Relaxed point defects in TiCaCu2O4 (C2/c)

Each is one defect in a periodic cell, named by the atoms that it adds and removes. Nearby atoms may have rearranged, and its site needn't be the most stable one. Unless it was free, the lattice is the bulk crystal's, which may come from another functional.

Cu in place of one O atom (Ca10Cu21O39Ti10, charge +2, atomic moments summing to 0.8 μB), loosely relaxed in r2SCAN:
80
Lattice="-7.5658 -3.3035 5.2573 2.7373 -3.3035 10.5322 -5.9563 9.9104 -0.0059" pbc="T T T"
Ti -0.402 0.824 1.304
Cu -3.429 2.332 1.323
Ca -6.441 7.459 1.274
Cu -3.441 5.844 1.526
O -1.679 2.178 1.744
O -1.685 -0.617 2.006
O -5.861 3.955 3.236
O -5.872 1.12 3.517
O -5.949 7.692 3.513
Cu -4.069 4.118 3.624
Cu -10.1 7.487 3.754
Ti -1.213 -0.83 3.942
Ti -7.092 2.485 3.916
Ca -7.138 5.767 3.914
Cu -4.135 0.944 3.98
O -2.328 4.346 4.205
O -8.406 7.687 4.297
O -2.453 0.676 4.62
O -8.418 3.98 4.636
O -0.776 -0.665 5.881
O -6.75 2.594 5.89
O -12.648 5.952 5.879
O -6.73 5.512 6.232
O -6.77 -1.024 6.25
Cu 0.924 -0.907 6.498
Ca -8.19 0.833 6.467
Cu -5.071 2.287 6.548
Ti -7.985 4.144 6.498
Ca -2.053 4.148 6.542
Cu -10.969 5.636 6.522
Ca -2.107 -2.448 6.555
Ti -2.049 0.823 6.569
Cu -5.035 5.814 6.804
Cu -5.106 -0.692 6.901
O -3.3 2.211 6.951
O -9.226 5.48 7.011
O -3.308 -0.605 7.298
O -9.248 2.687 7.275
O -3.27 5.985 7.263
O -7.469 -2.71 8.492
O -1.525 0.663 8.497
O -7.46 3.817 8.553
O -1.496 -2.176 8.794
Cu -6.488 2.053 8.776
Cu -5.742 -2.456 9.005
Cu -5.765 4.367 9.07
Ca -8.671 -0.913 9.221
Ti -2.712 -0.789 9.228
Ca -2.792 2.479 9.208
Ti -9.094 2.705 9.219
Cu -11.785 4.282 9.209
Ca -8.625 5.826 9.227
Cu 0.219 -2.456 9.282
Cu -5.693 -0.008 9.385
O -4.025 -2.206 9.526
O -4.035 4.436 9.552
O 1.924 -2.625 9.905
O -3.996 0.652 9.908
O -10.11 4.113 9.864
O -8.381 2.684 11.035
O -2.352 -0.694 11.174
O -2.394 -4.358 11.494
O -8.352 -1.08 11.481
O -2.391 2.251 11.489
Cu -6.622 2.366 11.48
Ca -3.727 -2.449 11.802
Ti -3.625 0.844 11.813
Cu -6.617 -0.82 11.924
Ti -9.583 4.18 11.919
Cu -0.677 -4.084 11.997
O -4.932 2.186 12.153
O -4.909 -4.413 12.254
O -4.906 -0.613 12.534
O -9.086 3.984 13.764
O -9.107 1.121 14.054
Cu -7.344 -2.426 14.207
Ca -4.346 -4.115 14.51
Ti -10.345 2.49 14.472
Cu -7.403 0.894 14.607
O -5.645 -2.202 14.766

Cu in place of one O atom (Ca10Cu21O39Ti10, charge -2, atomic moments summing to 0.8 μB), loosely relaxed in r2SCAN:
80
Lattice="-7.5658 -3.3035 5.2573 2.7373 -3.3035 10.5322 -5.9563 9.9104 -0.0059" pbc="T T T"
Ti -0.38 0.788 1.328
Cu -3.375 2.275 1.296
Ca -6.433 7.436 1.293
Cu -3.523 5.87 1.625
O -1.632 2.178 1.773
O -1.672 -0.648 2.025
O -5.907 3.948 3.229
O -5.858 1.104 3.548
O -5.905 7.705 3.568
Cu -4.158 4.45 3.704
Cu -4.218 6.928 3.806
Cu -10.107 7.499 3.775
Cu -4.112 0.849 3.949
Ca -7.184 5.766 3.885
Ti -1.132 -0.849 3.966
Ti -7.088 2.493 3.969
O -8.372 1.078 4.293
O -2.342 4.187 4.254
O -8.402 7.693 4.31
O -2.425 0.679 4.623
O -8.438 3.968 4.608
O -0.75 -0.67 5.901
O -6.71 2.635 5.891
O -12.651 5.91 5.886
O -6.727 5.549 6.141
O -6.722 -1.09 6.217
Cu -10.935 5.622 6.423
Ca -8.06 0.809 6.535
Ti -7.942 4.138 6.52
Ca -2.074 -2.457 6.566
Cu 0.924 -0.854 6.594
Ti -2.095 0.827 6.571
Ca -2.08 4.123 6.551
Cu -5.01 5.787 6.674
Cu -5.069 -0.73 6.894
Cu -5.223 2.08 6.974
O -3.338 2.178 6.965
O -9.222 5.509 6.985
O -9.242 2.626 7.21
O -3.277 -0.642 7.3
O -3.298 5.976 7.273
O -7.423 -2.725 8.499
O -1.525 0.657 8.521
O -7.491 3.989 8.477
O -1.48 -2.212 8.792
Cu -6.836 2.132 8.883
Cu -5.74 4.316 8.977
Cu -5.737 -2.302 9.085
Ti -9.406 2.62 9.127
Cu -5.75 0.221 9.198
Ca -2.854 2.443 9.21
Ca -8.652 5.797 9.242
Cu 0.232 -2.432 9.295
Ca -8.564 -0.908 9.258
Ti -2.715 -0.809 9.266
O -3.986 -2.224 9.567
O -4.045 4.417 9.585
O 1.929 -2.644 9.908
O -3.988 0.573 9.916
O -10.14 4.247 9.975
O -8.487 2.671 11.052
O -2.316 -0.725 11.209
O -2.442 2.217 11.441
O -2.383 -4.338 11.523
O -8.372 -1.091 11.527
Cu -6.701 2.332 11.464
Ca -3.708 -2.463 11.84
Ti -3.677 0.81 11.818
Ti -9.612 4.16 11.831
Cu -6.61 -0.855 11.898
Cu -0.693 -4.062 12.095
O -4.985 2.185 12.142
O -4.912 -4.378 12.325
O -4.91 -0.647 12.529
O -9.088 3.947 13.784
O -9.136 1.06 14.046
Cu -7.332 -2.463 14.229
Ca -4.331 -4.136 14.516
Ti -10.336 2.491 14.466
Cu -7.424 0.868 14.594

Cu in place of one O atom (Ca10Cu21O39Ti10, charge -4, atomic moments summing to 0.9 μB), loosely relaxed in r2SCAN:
80
Lattice="-7.5658 -3.3035 5.2573 2.7373 -3.3035 10.5322 -5.9563 9.9104 -0.0059" pbc="T T T"
Cu -3.366 2.263 1.331
Ca -6.398 7.417 1.296
Cu -3.514 5.87 1.618
O -1.61 2.182 1.785
O -1.686 -0.677 1.994
O -5.877 3.96 3.231
O -5.865 1.091 3.516
O -5.917 7.687 3.569
Cu -4.136 4.47 3.702
Cu -4.205 6.948 3.743
Cu -10.105 7.487 3.768
Ti -1.139 -0.841 3.945
Cu -4.107 0.864 3.899
Ti -7.109 2.483 3.946
Ca -7.188 5.752 3.894
O -8.371 1.037 4.319
O -2.322 4.19 4.258
O -8.407 7.674 4.308
O -2.43 0.672 4.597
O -8.45 3.955 4.589
O -0.75 -0.656 5.884
O -6.678 2.665 5.851
O -12.644 5.903 5.893
O -6.722 5.578 6.124
O -6.708 -1.095 6.233
Cu -10.941 5.562 6.442
Ti -7.931 4.105 6.516
Ti -7.922 -2.537 6.613
Ca -2.072 -2.452 6.56
Ca -8.006 0.817 6.554
Ti -2.069 0.856 6.578
Ca -2.08 4.11 6.556
Cu -5.018 5.785 6.681
O -3.363 2.182 6.921
Cu -5.093 -0.693 6.987
O -9.222 5.515 6.977
Cu -5.276 1.979 7.156
O -9.214 2.624 7.209
O -3.281 -0.646 7.319
O -3.302 5.97 7.266
O -7.43 -2.777 8.488
O -1.521 0.676 8.525
O -7.505 4.053 8.482
O -1.446 -2.21 8.768
Cu -6.853 2.215 8.912
Cu -5.746 4.373 8.966
Ti -9.409 2.63 9.132
Ca -2.928 2.417 9.184
Ca -8.659 5.817 9.231
Cu 0.257 -2.441 9.277
Cu -5.841 -2.14 9.35
Ca -8.556 -0.926 9.274
Ti -2.74 -0.834 9.257
Cu -5.819 0.281 9.261
O -3.951 -2.245 9.546
O -4.057 4.414 9.606
O 1.943 -2.652 9.906
O -3.986 0.538 9.934
O -10.152 4.258 9.985
O -8.485 2.677 11.068
O -2.309 -0.746 11.233
Cu -6.473 -0.881 11.427
O -2.428 2.197 11.404
Cu -6.682 2.294 11.448
O -2.405 -4.32 11.519
O -8.384 -1.085 11.571
Cu -6.624 -4.07 11.808
Ca -3.764 -2.457 11.819
Ti -3.656 0.778 11.834
Ti -9.618 4.158 11.835
Cu -0.708 -4.083 12.082
O -4.962 2.184 12.144
O -4.923 -4.382 12.349
O -4.923 -0.623 12.561
O -9.084 3.938 13.791
O -9.155 1.043 14.05
Cu -7.331 -2.497 14.252
Ca -4.311 -4.145 14.533
Ti -10.357 2.489 14.465
Cu -7.448 0.879 14.622

Cu in place of one Ca atom (Ca9Cu21O40Ti10, charge -1), loosely relaxed in r2SCAN:
80
Lattice="-7.5658 -3.3035 5.2573 2.7373 -3.3035 10.5322 -5.9563 9.9104 -0.0059" pbc="T T T"
Cu -3.396 2.368 1.199
Ca -6.491 7.451 1.269
Cu -3.438 5.807 1.524
O -1.626 2.252 1.604
O -1.698 -0.612 2.017
O -5.869 3.962 3.236
O -5.899 7.72 3.518
O -5.883 1.106 3.551
Cu -4.132 4.174 3.736
Cu -10.112 7.467 3.716
Ti -1.182 -0.805 3.93
Cu -4.131 0.943 3.992
Ti -7.107 2.485 4.031
Ca -7.099 5.778 3.962
O -2.422 4.395 4.264
O -8.404 7.707 4.267
O -8.399 1.141 4.368
O -2.425 0.72 4.603
O -8.414 3.985 4.623
O -0.764 -0.665 5.875
O -6.63 2.766 5.863
O -12.689 5.882 5.861
O -6.635 -1.24 6.239
O -6.762 5.572 6.226
Cu -9.133 0.832 6.251
Ti -7.93 -2.481 6.539
Ca -2.117 -2.452 6.542
Cu 0.93 -0.891 6.52
Ti -1.99 0.861 6.532
Cu -4.967 2.464 6.508
Ca -2.054 4.167 6.524
Cu -10.982 5.644 6.476
Ti -7.963 4.093 6.554
Cu -4.986 -0.837 6.777
Cu -5.056 5.793 6.783
O -3.24 2.218 6.978
O -9.246 5.485 6.962
O -9.216 2.616 7.21
O -3.262 -0.595 7.282
O -3.303 5.978 7.266
O -7.483 -2.674 8.5
O -1.5 0.653 8.485
O -7.496 3.957 8.488
O -1.538 -2.2 8.797
Cu -5.737 -2.471 8.996
O -7.439 1.174 8.967
Cu -5.737 4.133 8.956
Ca -8.642 -0.765 9.086
Ti -2.77 -0.813 9.207
Ti -8.703 2.46 9.167
Ca -2.708 2.47 9.232
Ca -8.72 5.764 9.208
Cu 0.193 -2.424 9.271
Cu -5.717 0.93 9.349
Cu -11.729 4.225 9.261
O -4.033 -2.205 9.545
O -4.038 4.37 9.525
O 1.896 -2.653 9.884
O -4.01 0.677 9.894
O -10.037 3.994 9.899
O -2.368 -0.674 11.157
O -8.345 2.687 11.156
O -8.313 -1.055 11.425
O -2.409 -4.35 11.49
O -2.415 2.255 11.518
Ca -3.708 -2.445 11.838
Cu -6.653 2.404 11.779
Ti -9.618 4.156 11.828
Ti -3.65 0.823 11.854
Cu -6.623 -0.792 12.026
Cu -0.709 -4.071 12.054
O -4.915 2.191 12.244
O -4.91 -4.38 12.291
O -4.891 -0.617 12.564
O -9.127 3.972 13.776
O -9.098 1.12 14.036
Cu -7.347 -2.418 14.285
Ti -10.361 2.489 14.448
Cu -7.368 0.934 14.528
Ca -4.394 -4.079 14.596

Cu in place of one Ti atom (Ca10Cu21O40Ti9, charge -3), loosely relaxed in r2SCAN:
80
Lattice="-7.5658 -3.3035 5.2573 2.7373 -3.3035 10.5322 -5.9563 9.9104 -0.0059" pbc="T T T"
Cu -3.421 2.613 1.244
Ca -6.354 7.554 1.309
Cu -3.391 5.706 1.454
O -1.742 2.386 1.75
O -1.744 -0.711 2.154
O -5.911 3.97 3.24
O -5.897 1.107 3.566
O -5.923 7.632 3.572
Cu -4.155 4.158 3.712
Cu -10.107 7.427 3.772
Ca -1.21 2.397 3.889
Ti -7.139 2.477 3.949
Ca -7.192 5.771 3.944
Ti -1.189 -0.81 3.951
Cu -4.21 7.432 4.09
Cu -4.217 0.841 4.184
O -8.389 1.1 4.279
O -2.46 4.389 4.303
O -8.429 7.621 4.404
O -8.436 3.947 4.647
O -2.491 0.622 4.719
O -12.587 5.91 5.728
O -6.682 2.673 5.874
O -0.794 -0.704 6.029
O -6.638 -0.912 6.126
O -6.737 5.535 6.212
Cu -10.912 5.662 6.336
Cu 0.948 -0.918 6.523
Cu -4.976 2.373 6.473
Ca -2.111 -2.467 6.596
Cu -7.963 -2.387 6.577
Ca -7.974 0.822 6.558
Ti -1.956 0.802 6.606
Ti -7.96 4.124 6.576
Cu -4.992 -0.689 6.723
Cu -5.003 5.789 6.677
O -3.237 2.209 6.966
O -9.233 5.482 6.98
O -3.239 5.924 7.125
O -3.284 -0.615 7.34
O -9.232 2.661 7.256
O -7.49 3.949 8.496
O -1.537 0.653 8.571
O -1.586 -2.209 8.843
O -7.532 1.089 8.834
O -7.501 -2.762 8.885
Cu 0.183 -2.442 9.077
Cu -5.768 4.133 9.055
Ti -2.819 -0.818 9.227
Ti -8.791 2.458 9.186
Ca -2.799 2.476 9.214
Ca -8.741 5.754 9.221
Ti -2.829 5.803 9.204
Cu -5.796 -2.455 9.308
Cu -5.8 0.899 9.302
O 1.885 -2.744 9.51
O -4.039 -2.225 9.625
O -4.057 4.345 9.58
O -4.099 0.673 9.905
O -10.033 3.96 9.852
O -8.293 2.658 11.095
O -2.395 -0.61 11.16
O -2.373 -4.403 11.45
O -8.299 -1.111 11.46
O -2.386 2.243 11.48
Cu -6.578 2.496 11.682
Ca -9.539 0.816 11.796
Ti -3.635 0.856 11.833
Ti -9.621 4.1 11.814
Ca -3.579 -2.468 11.867
Cu -6.578 -0.904 11.956
Cu -0.683 -4.263 12.074
O -4.862 -4.383 12.201
O -4.871 2.25 12.21
O -4.873 -0.644 12.532
O -9.078 3.926 13.696
O -9.112 1.018 13.987
Cu -7.378 -2.435 14.354
Ca -4.4 -4.196 14.517
Cu -7.419 0.846 14.59

Cu in place of one Ti atom (Ca10Cu21O40Ti9, charge -2, atomic moments summing to 1 μB), relaxed in r2SCAN:
80
Lattice="-7.5658 -3.3035 5.2573 2.7373 -3.3035 10.5322 -5.9563 9.9104 -0.0059" pbc="T T T"
Cu -3.354 2.46 1.172
Cu -0.413 0.84 1.309
Ca -6.366 7.534 1.308
Cu -3.393 5.755 1.47
O -1.671 2.295 1.737
O -1.663 -0.608 2.096
O -5.895 3.957 3.247
O -5.905 1.096 3.593
O -5.907 7.654 3.564
Cu -10.096 7.429 3.731
Cu -4.165 4.169 3.786
Ca -1.209 2.413 3.916
Ti -7.16 2.474 3.947
Ca -7.16 5.772 3.948
Ti -1.154 -0.794 3.968
Cu -4.207 0.846 4.148
Cu -4.195 7.436 4.087
O -8.407 1.094 4.289
O -2.451 4.386 4.314
O -8.412 7.648 4.327
O -8.43 3.953 4.634
O -2.493 0.625 4.705
O -12.67 5.992 5.785
O -6.693 2.668 5.876
O -0.803 -0.711 6.012
O -6.713 -1.021 6.142
O -6.748 5.541 6.225
Cu -10.971 5.718 6.371
Cu 0.948 -0.917 6.511
Cu -4.977 2.414 6.459
Ca -2.156 -2.466 6.554
Ca -7.965 0.814 6.564
Ti -1.985 0.804 6.6
Ti -7.975 4.129 6.572
Cu -5.005 5.787 6.681
Cu -5.054 -0.854 6.766
O -3.249 2.214 6.963
O -9.27 5.473 6.961
O -3.238 5.934 7.144
O -3.333 -0.629 7.33
O -9.228 2.649 7.26
O -7.498 3.948 8.492
O -1.553 0.644 8.55
O -1.603 -2.209 8.796
O -7.521 1.082 8.835
O -7.488 -2.739 8.917
Cu -5.776 4.143 9.049
Cu 0.161 -2.399 9.066
Ti -2.82 -0.821 9.22
Ti -8.774 2.46 9.196
Ca -2.8 2.477 9.217
Ca -8.743 5.756 9.216
Ti -2.861 5.821 9.186
Cu -5.781 -2.43 9.314
Cu -5.798 0.867 9.332
O 1.862 -2.724 9.487
O -4.028 -2.226 9.643
O -4.065 4.359 9.579
O -4.085 0.662 9.921
O -10.022 3.956 9.865
O -8.283 2.656 11.103
O -2.342 -0.623 11.152
O -2.337 -4.401 11.464
O -8.31 -1.121 11.476
O -2.375 2.243 11.486
Cu -6.567 2.484 11.684
Ca -9.529 0.826 11.824
Ti -3.613 0.846 11.842
Ti -9.595 4.119 11.818
Ca -3.548 -2.462 11.878
Cu -6.579 -0.914 11.962
Cu -0.641 -4.155 12.068
O -4.853 -4.377 12.184
O -4.858 2.235 12.214
O -4.866 -0.654 12.533
O -9.085 3.936 13.708
O -9.124 1.056 14.041
Cu -7.384 -2.464 14.322
Ca -4.412 -4.184 14.496
Cu -7.416 0.887 14.595

Ti in place of one O atom (Ca10Cu20O39Ti11, charge +2), loosely relaxed in r2SCAN:
80
Lattice="-7.5658 -3.3035 5.2573 2.7373 -3.3035 10.5322 -5.9563 9.9104 -0.0059" pbc="T T T"
Ti -1.351 1.152 0.846
O -5.233 5.604 1.079
Cu -3.589 2.714 1.387
Cu -3.486 5.819 1.569
O -1.877 2.605 1.884
O -1.54 -0.314 2.127
O -5.858 3.876 3.22
O -5.793 8.015 3.256
O -5.824 1.123 3.617
Cu -9.975 7.273 3.639
Cu -4.108 4.032 3.707
Ti -7.159 2.473 3.948
Cu -4.065 0.966 4.002
Ca -6.822 5.79 3.98
Ti -1.185 -0.826 4.204
O -8.286 7.606 4.248
O -8.334 0.996 4.322
O -2.433 4.372 4.29
O -2.371 0.664 4.644
O -8.327 4.022 4.608
O -12.605 5.62 5.808
O -6.689 2.682 5.889
O -0.786 -0.778 6.023
O -6.748 5.613 6.262
Cu -10.897 5.266 6.38
O -6.986 -1.407 6.46
Ca -2.113 4.112 6.518
Ca -2.297 -2.495 6.57
Ca -7.953 0.924 6.602
Cu -5.017 2.424 6.564
Ti -7.936 4.154 6.585
Ti -2.068 0.843 6.695
Cu -5.036 5.828 6.802
O -9.235 5.444 7.048
Cu -5.278 -0.928 7.115
O -3.296 2.184 7.062
O -3.266 5.965 7.238
Ti -7.042 -3.203 7.308
O -3.453 -0.621 7.318
O -9.272 2.677 7.265
O -1.508 0.598 8.515
O -7.473 3.927 8.491
O -1.61 -2.156 8.761
O -7.49 1.169 8.834
Cu 0.186 -2.313 8.941
Cu -5.7 4.048 8.883
Ti -2.937 -0.86 9.224
Cu -5.746 0.993 9.25
Ti -8.808 2.494 9.195
Cu -11.654 4.483 9.176
Ca -8.573 -0.806 9.275
Ca -2.585 2.46 9.317
Ca -8.599 5.777 9.287
Cu -5.969 -2.528 9.441
O -4.01 4.338 9.452
O 1.877 -2.62 9.618
O -4.09 -2.254 9.654
O -4.068 0.735 9.892
O -10.016 4.038 9.908
O -2.47 -0.62 11.146
O -8.363 2.644 11.144
O -8.369 -1.111 11.543
O -2.278 -4.392 11.593
Ca -4.028 4.085 11.72
Cu -6.57 -4.165 11.78
Ti -9.555 4.141 11.836
Ca -3.612 -2.473 11.9
Ti -3.712 0.826 11.854
Cu -6.717 2.364 11.871
Cu -6.625 -0.953 12.007
O -4.836 -4.402 12.298
Cu -0.651 -4.01 12.329
O -4.995 2.137 12.352
O -4.913 -0.68 12.562
O -9.03 3.88 13.786
O -9.019 1.098 13.971
Cu -7.298 -2.594 14.256
Ti -10.302 2.405 14.349
Cu -7.268 0.989 14.47
Ca -4.15 -4.171 14.564

Ti in place of one O atom (Ca10Cu20O39Ti11, charge +4), loosely relaxed in r2SCAN:
80
Lattice="-7.5658 -3.3035 5.2573 2.7373 -3.3035 10.5322 -5.9563 9.9104 -0.0059" pbc="T T T"
Cu -3.444 2.305 1.321
Ca -6.363 7.398 1.323
Cu -3.407 5.815 1.542
O -1.72 2.101 1.807
O -1.691 -0.714 2.008
O -5.812 3.857 3.262
O -5.861 1.113 3.558
Cu -3.995 4.048 3.575
O -5.881 7.696 3.56
Cu -10.066 7.391 3.739
Ti -7.208 2.441 3.803
Ti -1.242 -0.903 3.855
Cu -4.11 0.814 3.974
Ca -6.989 5.723 3.971
O -8.394 1.06 4.306
O -8.367 7.591 4.292
O -8.406 3.938 4.588
O -2.437 0.569 4.687
Cu -4.765 2.616 5.391
O -12.686 5.951 5.9
O -0.708 -0.778 5.951
O -6.729 2.569 6.083
O -6.788 -1.04 6.289
O -0.987 2.24 6.34
O -6.796 5.44 6.292
Ca -8.26 0.76 6.543
Ti -8.18 4.16 6.458
Ca -2.236 4.166 6.543
Ti -7.944 -2.488 6.595
Ca -2.187 -2.509 6.558
Cu 0.989 -0.999 6.558
Ti -1.814 0.553 6.586
Cu -11.047 5.664 6.597
Cu -5.11 -0.677 6.912
Cu -5.117 5.808 6.905
O -9.312 5.491 7.044
O -4.064 2.752 7.216
O -3.301 -0.541 7.254
O -9.214 2.707 7.319
O -3.336 6.015 7.313
Ti -5.855 2.759 7.697
O -7.494 -2.737 8.526
O -1.544 0.643 8.525
O -7.314 3.85 8.54
O -1.532 -2.177 8.791
Cu -5.742 -2.485 8.963
Cu -5.807 0.805 9.106
Ti -2.794 -0.82 9.248
Ca -2.753 2.469 9.203
Cu -11.703 4.272 9.222
Ca -8.674 5.821 9.235
Ti -2.827 5.775 9.241
Cu 0.181 -2.474 9.306
Ca -8.675 -0.965 9.292
Ti -8.888 2.641 9.301
O -9.814 1.037 9.415
Cu -5.843 4.658 9.444
O -4.043 -2.221 9.517
O -4.048 4.401 9.65
O 1.89 -2.63 9.933
O -4.069 0.633 9.929
O -10.019 3.992 9.856
O -8.337 2.602 11.134
O -2.37 -0.719 11.169
O -2.378 -4.402 11.47
O -2.348 2.187 11.482
Cu -6.612 2.286 11.692
Ca -3.71 -2.49 11.801
Ti -3.605 0.825 11.795
Cu -0.646 -4.203 11.911
Ti -9.553 4.132 11.963
Cu -6.801 -0.797 12.155
O -4.882 2.136 12.243
O -4.848 -4.432 12.286
O -4.98 -0.684 12.542
O -9.071 3.949 13.793
O -9.137 1.121 14.045
Cu -7.366 -2.424 14.265
Ca -4.327 -4.146 14.55
Cu -7.39 0.878 14.483

Ti in place of one O atom (Ca10Cu20O39Ti11, charge +6), loosely relaxed in r2SCAN:
80
Lattice="-7.5658 -3.3035 5.2573 2.7373 -3.3035 10.5322 -5.9563 9.9104 -0.0059" pbc="T T T"
Cu -3.361 2.329 1.129
Cu -3.432 5.685 1.312
Ca -6.354 7.468 1.351
O -1.615 2.166 1.674
O -1.53 -0.515 2.2
O -5.941 3.973 3.201
O -5.878 1.137 3.454
Cu -10.164 7.242 3.695
O -5.68 7.859 3.66
Ti -7.186 2.432 3.848
Ca -1.495 2.541 3.888
Cu -4.295 4.322 3.87
Cu -4.168 0.858 3.953
Ca -7.197 5.686 3.978
Ti -1.351 -0.985 4.095
O -8.322 1.016 4.309
O -2.579 4.497 4.348
O -8.475 7.561 4.312
O -2.474 0.569 4.6
O -8.519 3.913 4.611
Cu -4.375 6.902 4.707
Cu -10.921 5.856 5.678
O -0.846 -0.779 5.948
O -6.719 2.698 5.858
O -6.665 -1.141 6.24
O -7.013 5.558 6.307
Ti -7.96 -2.476 6.435
Cu -4.973 2.498 6.384
Ti -2.006 0.863 6.499
Ti -8.009 3.955 6.504
Cu 0.877 -1.044 6.56
Ca -7.918 0.802 6.566
Ca -2.358 -2.496 6.653
Cu -5.228 5.68 6.705
O -3.226 2.254 6.817
Cu -5.004 -0.731 6.853
O -12.456 6.108 6.861
O -3.416 5.845 7.066
O -9.302 2.609 7.189
O -9.689 5.461 7.241
O -3.267 -0.536 7.427
Ti -11.281 5.517 8.306
O -7.492 3.822 8.421
O -1.446 0.876 8.506
O -1.557 -2.149 8.84
O -7.666 1.063 8.854
Ti -3.006 5.755 8.851
Cu -5.784 4.067 9.024
Ti -8.853 2.495 9.135
Ca -3.015 2.518 9.134
Ti -2.415 -0.542 9.197
Ca -8.344 5.69 9.277
O -4.902 -3.044 9.376
Cu 0.217 -2.321 9.359
Cu -5.021 -1.219 9.419
Cu -5.924 1.004 9.35
O -10.091 4.154 9.739
O -4.131 4.462 9.655
O -4.187 0.512 9.844
O 1.984 -2.707 9.886
O -8.337 2.761 11.038
O -2.366 -0.673 11.114
O -8.284 -1.172 11.298
O -2.43 2.204 11.368
O -2.313 -4.334 11.568
Cu -6.597 2.513 11.599
Ca -3.732 -2.484 11.738
Cu -6.584 -0.892 11.819
Ca -9.381 0.834 11.776
Ti -9.54 4.211 11.752
Ti -3.652 0.861 11.854
O -4.917 -4.469 12.222
Cu -0.612 -3.953 12.21
O -4.903 2.236 12.195
O -4.918 -0.66 12.501
O -9.161 3.838 13.67
O -9.225 1.126 14.067
Cu -7.305 -2.382 14.359
Ca -4.244 -4.144 14.456
Cu -7.496 0.89 14.587

Ti in place of one O atom (Ca10Cu20O39Ti11, charge -2), loosely relaxed in r2SCAN:
80
Lattice="-7.5658 -3.3035 5.2573 2.7373 -3.3035 10.5322 -5.9563 9.9104 -0.0059" pbc="T T T"
Cu -3.411 2.239 1.319
Ca -6.405 7.409 1.305
Cu -3.468 5.893 1.552
O -1.681 2.106 1.798
O -1.695 -0.699 2.029
O -5.822 3.954 3.328
O -5.877 1.022 3.536
O -5.933 7.642 3.564
Cu -4.025 4.079 3.816
Ti -1.232 -0.872 3.921
Ca -7.215 5.736 3.892
Cu -10.17 7.423 3.851
Cu -4.13 0.912 3.981
Ti -7.071 2.509 4.02
Cu -4.191 7.409 4.012
O -8.386 1.105 4.331
O -8.441 7.668 4.325
O -2.437 0.643 4.615
O -8.458 3.934 4.564
O -0.763 -0.672 5.879
Cu -4.725 2.497 5.883
O -12.696 5.929 5.879
O -6.652 2.504 6.024
O -6.742 5.458 6.134
O -6.787 -1.059 6.183
Cu -10.97 5.674 6.375
Cu 0.945 -0.861 6.471
Ti -8.089 4.121 6.501
Ti -7.886 -2.504 6.594
Ca -2.014 -2.475 6.584
Ca -8.278 0.784 6.557
Ti -2.031 0.767 6.603
Cu -5.03 5.585 6.702
O -3.237 2.219 6.938
O -9.272 5.602 6.958
Cu -5.188 -0.572 7.065
O -3.291 -0.625 7.291
O -9.289 2.729 7.3
O -3.326 5.908 7.276
Ti -6.337 2.719 7.971
O -7.456 -2.743 8.495
O -1.524 0.656 8.531
O -7.475 4.166 8.589
O -1.577 -2.243 8.832
Cu -5.806 -2.189 9.078
Cu -5.909 0.565 9.182
Ca -2.844 2.45 9.22
Ca -8.91 5.816 9.192
Ti -2.891 5.783 9.177
Ca -8.601 -0.934 9.263
Ti -2.786 -0.809 9.263
Ti -8.661 2.562 9.316
Cu 0.1 -2.573 9.417
O -9.776 0.994 9.488
O -4.075 -2.159 9.62
O -4.09 4.378 9.607
Cu -5.925 4.686 9.614
O 1.848 -2.677 9.913
O -4.016 0.609 9.935
O -10.05 3.979 9.903
Cu -6.415 2.299 10.78
O -2.322 -0.72 11.192
O -8.377 2.697 11.278
O -2.399 -4.359 11.47
O -8.298 -1.14 11.518
O -2.395 2.211 11.49
Ca -9.52 0.825 11.839
Ti -3.685 0.818 11.825
Cu -0.649 -4.154 11.89
Ca -3.683 -2.472 11.863
Ti -9.552 4.114 11.856
Cu -6.561 -0.882 11.961
O -4.951 2.159 12.147
O -4.914 -4.409 12.243
O -4.849 -0.648 12.577
O -9.147 3.948 13.805
O -9.179 1.076 14.098
Cu -7.348 -2.39 14.267
Ca -4.441 -4.147 14.484
Cu -7.469 0.886 14.65
